Relaxed structures: I41/amd Sn(110) on Cmcm Pd3Te2(110)

4 cells of Sn(110) on 1 of Pd3Te2(110), with [001] along [1-10]; the film is strained by +4.1% and −3.5% in the plane and +0.3% along its normal. The learned potential PET-MAD placed the film on the substrate, for up to three pairs of terminations. DFT then relaxed up to 6 Å on each side of the interface, with the rest of the substrate held and the rest of the film rigid, and the same atoms of each slab alone.

The interface (24 Pd, 24 Sn and 16 Te atoms), relaxed in r2SCAN+rVV10:
64
Lattice="6.6345 0 0 0 7.9694 0 0 0 40.32" pbc="T T F"
Te 4.238 0.084 7.299
Te 4.232 3.902 7.297
Te 0.898 5.984 7.805
Pd 1.917 0.441 8.547
Pd 1.915 3.556 8.556
Pd 3.439 5.978 8.779
Pd 4.263 1.996 9.156
Pd 5.876 4.536 9.398
Pd 5.875 7.427 9.411
Te 0.218 1.993 9.828
Te 3.416 4.016 10.903
Te 3.418 7.94 10.903
Te 6.506 5.975 11.705
Pd 0.865 0.537 12.069
Pd 0.869 3.444 12.072
Pd 2.425 5.977 12.579
Pd 3.232 1.992 12.825
Pd 4.813 4.525 13.308
Pd 4.813 7.429 13.308
Te 5.757 1.992 13.596
Te 2.263 0 14.555
Te 2.263 3.985 14.555
Te 5.404 5.977 15.514
Pd 6.348 0.54 15.802
Pd 6.348 3.445 15.802
Pd 1.305 5.986 16.262
Pd 2.088 2.007 16.515
Pd 3.707 4.55 17.099
Pd 3.702 7.423 17.07
Te 4.621 2.014 17.283
Te 1.163 0.005 18.18
Te 1.085 4.013 18.175
Te 4.269 6.042 19.332
Pd 5.394 0.518 19.406
Pd 5.323 3.511 19.483
Pd 0.196 5.976 20.05
Pd 0.975 1.996 20.227
Pd 2.632 4.295 20.419
Te 3.519 1.797 20.855
Sn 0.166 0.06 21.899
Sn 0.244 3.989 21.919
Pd 1.963 6.108 22.354
Sn 4.005 4.344 22.818
Sn 3.95 7.753 23.001
Sn 0.233 2.078 24.477
Sn 3.317 2.129 24.682
Sn 1.567 6.064 24.896
Sn 5.244 6.004 25.107
Sn 1.499 0.312 26.79
Sn 4.688 0.384 26.801
Sn 3.179 4.323 26.764
Sn 0.033 4.048 26.852
Sn 1.936 2.419 28.842
Sn 5.253 2.419 28.842
Sn 0.277 6.404 28.842
Sn 3.594 6.404 28.842
Sn 2.758 0.425 30.964
Sn 6.076 0.425 30.964
Sn 1.1 4.41 30.964
Sn 4.417 4.41 30.964
Sn 0.288 2.41 32.989
Sn 3.605 2.41 32.989
Sn 1.947 6.394 32.989
Sn 5.264 6.394 32.989

The slab of Cmcm Pd3Te2(110) alone (24 Pd and 16 Te atoms), relaxed in r2SCAN+rVV10:
40
Lattice="6.6345 0 0 0 7.9694 0 0 0 26.88" pbc="T T F"
Te 4.238 0.084 6.516
Te 4.232 3.902 6.515
Te 0.898 5.984 7.022
Pd 1.917 0.441 7.765
Pd 1.915 3.556 7.774
Pd 3.439 5.978 7.997
Pd 4.263 1.996 8.373
Pd 5.876 4.536 8.616
Pd 5.875 7.427 8.629
Te 0.218 1.993 9.046
Te 3.416 4.016 10.121
Te 3.418 7.94 10.12
Te 6.506 5.975 10.923
Pd 0.865 0.537 11.287
Pd 0.869 3.444 11.289
Pd 2.425 5.977 11.796
Pd 3.232 1.992 12.043
Pd 4.813 4.525 12.525
Pd 4.813 7.429 12.525
Te 5.757 1.992 12.813
Te 2.263 0 13.773
Te 2.263 3.985 13.773
Te 5.404 5.977 14.732
Pd 6.348 0.54 15.02
Pd 6.348 3.445 15.02
Pd 1.286 5.977 15.506
Pd 2.102 1.992 15.753
Pd 3.711 4.521 16.252
Pd 3.711 7.431 16.253
Te 4.674 1.992 16.547
Te 1.17 0.009 17.442
Te 1.169 3.974 17.444
Te 4.546 5.975 18.53
Pd 5.46 0.562 18.708
Pd 5.46 3.42 18.71
Pd 0.487 5.976 19.055
Pd 1.288 1.991 19.208
Pd 2.79 4.356 19.477
Pd 2.79 7.595 19.477
Te 3.738 1.991 20.349

The strained slab of I41/amd Sn(110) alone (24 Sn atoms), relaxed in r2SCAN+rVV10:
24
Lattice="6.6345 0 0 0 7.9694 0 0 0 24" pbc="T T F"
Sn 1.963 3.842 6.894
Sn 5.283 3.839 6.892
Sn 0.313 7.823 6.898
Sn 3.615 7.828 6.888
Sn 0.356 2.122 8.805
Sn 3.673 2.121 8.801
Sn 2.019 6.105 8.808
Sn 5.326 6.108 8.798
Sn 1.702 0.232 10.982
Sn 5.019 0.234 10.98
Sn 0.038 4.22 10.98
Sn 3.365 4.215 10.983
Sn 1.986 2.436 12.989
Sn 5.303 2.436 12.989
Sn 0.327 6.421 12.989
Sn 3.645 6.421 12.989
Sn 2.809 0.442 15.11
Sn 6.126 0.442 15.11
Sn 1.15 4.427 15.11
Sn 4.467 4.427 15.11
Sn 0.338 2.427 17.135
Sn 3.656 2.427 17.135
Sn 1.997 6.411 17.135
Sn 5.314 6.411 17.135

The interface (24 Pd, 24 Sn and 16 Te atoms), relaxed in r2SCAN+rVV10:
64
Lattice="6.6345 0 0 0 7.9694 0 0 0 40.32" pbc="T T F"
Te 4.126 3.963 7.001
Te 0.887 6.099 7.52
Pd 1.819 3.646 8.286
Pd 1.817 0.475 8.402
Pd 3.391 6.048 8.509
Pd 4.133 2.029 8.829
Pd 5.803 4.633 9.073
Pd 5.825 7.473 9.187
Te 0.075 2.049 9.435
Te 3.439 7.944 10.418
Te 3.357 4.043 10.603
Te 6.489 5.976 11.364
Pd 0.846 0.562 11.674
Pd 0.832 3.447 11.697
Pd 2.382 6.01 12.23
Pd 3.232 1.992 12.443
Pd 4.813 4.525 12.925
Pd 4.813 7.429 12.925
Te 5.757 1.992 13.213
Te 2.263 0 14.172
Te 2.263 3.985 14.172
Te 5.404 5.977 15.131
Pd 6.348 0.54 15.419
Pd 6.348 3.445 15.419
Pd 1.3 5.974 15.873
Pd 2.118 2.001 16.099
Pd 3.704 7.409 16.643
Pd 3.675 4.53 16.668
Te 4.628 1.993 16.951
Te 1.198 0.028 17.773
Te 1.131 3.981 17.83
Te 4.259 5.994 18.892
Pd 5.253 0.599 19.18
Pd 5.215 3.487 19.256
Pd 0.182 5.914 19.524
Pd 1.061 2.036 19.803
Pd 2.548 4.456 20.436
Pd 2.546 7.328 20.434
Te 3.554 1.968 20.809
Te 0.107 7.942 21.339
Sn 0.095 3.949 21.446
Sn 2.954 5.903 22.694
Sn 5.196 1.99 23.409
Sn 5.805 5.949 23.451
Sn 3.108 0.255 24.759
Sn 1.406 4.212 24.848
Sn 0.184 0.179 25.154
Sn 4.518 4.058 25.383
Sn 4.112 6.523 26.996
Sn 2.604 2.279 27.074
Sn 1.125 6.151 27.149
Sn 6.13 2.276 27.187
Sn 1.631 0.395 29.164
Sn 4.948 0.395 29.164
Sn 3.289 4.38 29.164
Sn 6.607 4.38 29.164
Sn 0.795 2.387 31.286
Sn 4.112 2.387 31.286
Sn 2.454 6.371 31.286
Sn 5.771 6.371 31.286
Sn 3.3 0.386 33.31
Sn 6.618 0.386 33.31
Sn 1.642 4.371 33.31
Sn 4.959 4.371 33.31

The slab of Cmcm Pd3Te2(110) alone (24 Pd and 16 Te atoms), relaxed in r2SCAN+rVV10:
40
Lattice="6.6345 0 0 0 7.9694 0 0 0 28" pbc="T T F"
Te 4.126 3.963 6.825
Te 0.887 6.099 7.343
Pd 1.819 3.646 8.11
Pd 1.817 0.475 8.226
Pd 3.391 6.048 8.333
Pd 4.133 2.029 8.653
Pd 5.803 4.633 8.896
Pd 5.825 7.473 9.011
Te 0.075 2.049 9.259
Te 3.439 7.944 10.242
Te 3.357 4.043 10.426
Te 6.489 5.976 11.188
Pd 0.846 0.562 11.498
Pd 0.832 3.447 11.52
Pd 2.382 6.01 12.054
Pd 3.232 1.992 12.266
Pd 4.813 4.525 12.749
Pd 4.813 7.429 12.749
Te 5.757 1.992 13.037
Te 2.263 0 13.996
Te 2.263 3.985 13.996
Te 5.404 5.977 14.955
Pd 6.348 0.54 15.243
Pd 6.348 3.445 15.243
Pd 1.293 5.963 15.68
Pd 2.134 2.035 15.957
Pd 3.689 4.528 16.508
Pd 3.719 7.412 16.469
Te 4.666 1.982 16.814
Te 1.217 0.023 17.532
Te 1.13 3.972 17.724
Te 4.478 6.042 18.755
Pd 5.417 3.501 18.985
Pd 5.4 0.663 19.098
Pd 0.413 5.972 19.363
Pd 1.213 2.037 19.617
Pd 2.772 4.388 19.722
Pd 2.736 7.648 19.873
Te 3.707 2.094 20.672
Te 0.417 7.945 21.127

The interface (24 Pd, 24 Sn and 16 Te atoms), relaxed in r2SCAN+rVV10:
64
Lattice="6.6345 0 0 0 7.9694 0 0 0 40.32" pbc="T T F"
Te 0.861 5.971 7.131
Pd 1.762 0.366 8.041
Pd 1.765 3.609 8.046
Pd 3.301 5.973 8.248
Pd 4.063 1.99 8.479
Pd 5.745 4.554 8.75
Pd 5.746 7.394 8.75
Te 0.004 1.989 8.969
Te 3.42 4.018 10.021
Te 3.419 7.932 10.018
Te 6.494 5.975 10.937
Pd 0.835 0.554 11.232
Pd 0.839 3.426 11.229
Pd 2.407 5.976 11.722
Pd 3.237 1.991 11.951
Pd 4.813 4.525 12.457
Pd 4.813 7.429 12.457
Te 5.757 1.992 12.745
Te 2.263 0 13.704
Te 2.263 3.985 13.704
Te 5.404 5.977 14.663
Pd 6.348 0.54 14.951
Pd 6.348 3.445 14.951
Pd 1.294 5.977 15.434
Pd 2.101 1.992 15.681
Pd 3.684 4.528 16.194
Pd 3.681 7.412 16.193
Te 4.635 1.985 16.515
Te 1.154 3.984 17.334
Te 1.152 7.966 17.334
Te 4.26 5.977 18.431
Pd 5.234 0.545 18.787
Pd 5.221 3.429 18.756
Pd 0.206 5.982 19.039
Pd 1.055 1.972 19.257
Pd 2.552 4.57 19.974
Pd 2.586 7.404 19.971
Te 3.519 1.996 20.298
Te 0.131 3.982 20.951
Te 0.194 7.934 21.018
Sn 2.98 6.011 22.271
Sn 4.595 1.874 23.107
Sn 5.809 5.932 23.085
Sn 1.059 1.965 23.18
Sn 1.535 4.538 24.617
Sn 2.926 0.029 24.753
Sn 6.293 0.084 25.135
Sn 4.487 4.061 25.079
Sn 2.443 2.348 26.901
Sn 5.989 2.349 27.033
Sn 4.315 6.357 26.998
Sn 1.096 6.248 27.059
Sn 1.43 0.496 29.031
Sn 4.748 0.496 29.031
Sn 3.089 4.481 29.031
Sn 6.406 4.481 29.031
Sn 0.595 2.487 31.153
Sn 3.912 2.487 31.153
Sn 2.253 6.472 31.153
Sn 5.571 6.472 31.153
Sn 3.1 0.487 33.177
Sn 6.418 0.487 33.177
Sn 1.442 4.472 33.177
Sn 4.759 4.472 33.177

The slab of Cmcm Pd3Te2(110) alone (24 Pd and 16 Te atoms), relaxed in r2SCAN+rVV10:
40
Lattice="6.6345 0 0 0 7.9694 0 0 0 26.88" pbc="T T F"
Te 0.861 5.971 6.524
Pd 1.762 0.366 7.435
Pd 1.765 3.609 7.439
Pd 3.301 5.973 7.641
Pd 4.063 1.99 7.872
Pd 5.745 4.554 8.143
Pd 5.746 7.394 8.143
Te 0.004 1.989 8.362
Te 3.42 4.018 9.414
Te 3.419 7.932 9.411
Te 6.494 5.975 10.33
Pd 0.835 0.554 10.625
Pd 0.839 3.426 10.622
Pd 2.407 5.976 11.115
Pd 3.237 1.991 11.344
Pd 4.813 4.525 11.85
Pd 4.813 7.429 11.85
Te 5.757 1.992 12.138
Te 2.263 0 13.097
Te 2.263 3.985 13.097
Te 5.404 5.977 14.056
Pd 6.348 0.54 14.345
Pd 6.348 3.445 14.345
Pd 1.294 5.977 14.827
Pd 2.101 1.992 15.074
Pd 3.68 4.549 15.639
Pd 3.68 7.405 15.642
Te 4.638 1.992 15.923
Te 1.156 0.021 16.722
Te 1.156 3.962 16.721
Te 4.349 5.974 17.875
Pd 5.31 0.555 18.2
Pd 5.31 3.423 18.201
Pd 0.305 5.975 18.492
Pd 1.128 1.99 18.907
Pd 2.624 4.375 19.075
Pd 2.624 7.574 19.074
Te 3.667 1.99 19.813
Te 0.27 4.05 20.317
Te 0.27 7.9 20.317
